Relaxed structures: Fm-3m Al(110) on F-43m AlAs(110)

4 cells of Al(110) on 2 of AlAs(110), with [1-11] along [1-1-2]; the film is strained by +0.7% and +0.7% in the plane and −0.3% along its normal. The learned potential PET-MAD placed the film on the substrate, for up to three pairs of terminations. DFT then relaxed up to 6 Å on each side of the interface, with the rest of the substrate held and the rest of the film rigid, and the same atoms of each slab alone.

The interface (Al54As18), relaxed in r2SCAN+rVV10:
72
Lattice="4.0073 5.6672 0 -4.0073 5.6672 0 0 0 43.2" pbc="T T F"
As -2.008 4.08 6.814
As 2 4.08 6.814
Al -0.003 5.238 7.493
Al -0.003 10.905 7.493
Al -2.003 2.849 8.936
Al 2.004 2.849 8.936
As -0.001 1.425 9.049
As -0.001 7.093 9.049
As -2.003 4.222 11.012
As 2.005 4.222 11.012
Al 0.001 5.652 11.052
Al 0.001 11.32 11.052
As 0 1.417 13.035
Al -2.004 2.834 13.035
Al 2.004 2.834 13.035
As 0 7.084 13.035
Al 0 0 15.039
As -2.004 4.25 15.039
As 2.004 4.25 15.039
Al 0 5.667 15.039
As 0 1.417 17.042
Al -2.004 2.834 17.042
Al 2.004 2.834 17.042
As 0 7.084 17.042
As -1.999 4.249 19.041
As 2.009 4.249 19.041
Al 0.004 5.658 19.038
Al 0.004 11.326 19.038
As 0.027 1.42 21.031
Al -1.979 2.811 21.025
As 0.027 7.087 21.031
Al -1.979 8.478 21.025
As -2.026 4.237 23.006
As 1.982 4.236 23.006
Al -0.038 5.703 23.05
Al 3.969 5.703 23.05
Al -1.111 3.752 25.276
Al -0.964 6.681 25.333
Al 3.043 6.681 25.333
Al -1.111 9.42 25.276
Al 0.974 2.409 26.64
Al -3.015 5.219 26.623
Al 0.993 5.219 26.623
Al 0.974 8.076 26.64
Al -1.005 3.819 28.091
Al -0.994 6.646 28.073
Al 3.013 6.645 28.073
Al -1.005 9.486 28.091
Al 1.017 2.394 29.437
Al -2.99 5.233 29.428
Al 1.018 5.233 29.428
Al 1.017 8.061 29.437
Al -0.982 3.813 30.85
Al -0.982 6.647 30.85
Al 3.026 6.646 30.85
Al -0.982 9.48 30.85
Al 1.02 2.393 32.281
Al -2.987 5.227 32.281
Al 1.02 5.227 32.281
Al 1.02 8.06 32.281
Al -0.983 3.808 33.643
Al -0.982 6.642 33.643
Al 3.025 6.642 33.643
Al -0.983 9.476 33.643
Al 1.021 2.384 35.11
Al -2.986 5.218 35.11
Al 1.021 5.218 35.11
Al 1.021 8.051 35.11
Al -0.983 3.799 36.408
Al -0.983 6.633 36.408
Al 3.025 6.633 36.408
Al -0.983 9.466 36.408

The strained slab of Fm-3m Al(110) alone (Al36), relaxed in r2SCAN+rVV10:
36
Lattice="4.0073 5.6672 0 -4.0073 5.6672 0 0 0 25.6" pbc="T T F"
Al -0.979 3.805 7.179
Al -0.979 6.639 7.179
Al 3.029 6.639 7.179
Al -0.979 9.472 7.179
Al 1.025 2.389 8.516
Al -2.982 5.222 8.516
Al 1.025 5.222 8.516
Al 1.025 8.056 8.516
Al -0.979 3.807 9.95
Al -0.979 6.64 9.95
Al 3.029 6.64 9.95
Al -0.978 9.474 9.95
Al 1.025 2.391 11.338
Al -2.982 5.225 11.338
Al 1.025 5.225 11.338
Al 1.025 8.058 11.338
Al -0.978 3.81 12.794
Al -0.978 6.644 12.794
Al 3.029 6.644 12.794
Al -0.978 9.478 12.794
Al 1.023 2.391 14.225
Al -2.984 5.224 14.225
Al 1.023 5.224 14.225
Al 1.023 8.058 14.225
Al -0.979 3.806 15.586
Al -0.979 6.639 15.586
Al 3.028 6.639 15.586
Al -0.979 9.473 15.586
Al 1.024 2.381 17.053
Al -2.983 5.215 17.053
Al 1.024 5.215 17.053
Al 1.024 8.049 17.053
Al -0.979 3.796 18.352
Al -0.979 6.63 18.352
Al 3.028 6.63 18.352
Al -0.979 9.464 18.352
